Cubic Ta6PdGa from first principles

Ta6PdGa was built from Nb6PdGa (Pm-3; itself a constructed crystal) by replacing Nb by Ta.

We optimised the atoms and lattice with plane-wave r2SCAN in VASP, keeping the symmetry. We then ran LDA (GPAW) on the result. For comparison we relaxed it with PBEsol (VASP) and the machine-learned potential PET-OMat-S.

Computing times, on virtual CPUs of a shared Intel Xeon server
Method | k-points | One run
r2SCAN (VASP) | 8×8×8 | not given
r2SCAN (GPAW) | 8×8×8 | 3 min on 8 CPUs
PBEsol (VASP) | 8×8×8 | not given
LDA (GPAW) | 8×8×8 | 3.4 min on 2 CPUs
LAK (VASP) | 8×8×8 | not given
MS-B86bl (VASP) | 8×8×8 | not given
PET-OMat-S | n/a | under 1 s on 1 CPU
PBEsol+DMFT (w2dynamics) | 8×8×8 | not given
One run is the wall time to compute the 8-atom cell from scratch, at fixed geometry with those k-points, plus any analysis of its bands, orbitals and charges, which differs between methods. DMFT's k-points and times are for primitive cells, which can have fewer atoms, and one run covers its bands and all the iterations of its loop.

The density of states is a broadened average over interpolated bands, and can be 20% or more from the value at the Fermi level itself.

{"space_group": "Pm-3 (No. 200)", "abc_angstrom": [5.169, 5.169, 5.169], "angles": [90, 90, 90], "sites": [["Ga", "1b", 0.5, 0.5, 0.5], ["Ta", "6f", 0, 0.5, 0.2488], ["Pd", "1a", 0, 0, 0]]}

Property | Method and value
Formation energy (eV/atom) | r2SCAN gives −0.131, PBEsol gives −0.129, PET-OMat-S gives −0.142
Volume per atom (Å³) | r2SCAN gives 17.27, PBEsol gives 16.92, PET-OMat-S gives 17.44
Bulk modulus (GPa) | PET-OMat-S gives 178
Density of states at E_F (states/eV per atom) | r2SCAN gives 1.35, PBEsol gives 1.43, LDA gives 1.46

It has no band gap in r2SCAN, and the states at the Fermi level are mainly Ta d. Dynamical mean-field theory (PBEsol+DMFT in w2dynamics; U = 5.1 eV and J = 0.7 eV on Pd d) describes the paramagnet at 600 K. Such results depend on U and J. The paramagnet is a Fermi liquid. It has a mass enhancement of 1.0 and no large unscreened d moment.

At 0 K, PET-OMat-S finds no imaginary vibration in a supercell of 64 atoms.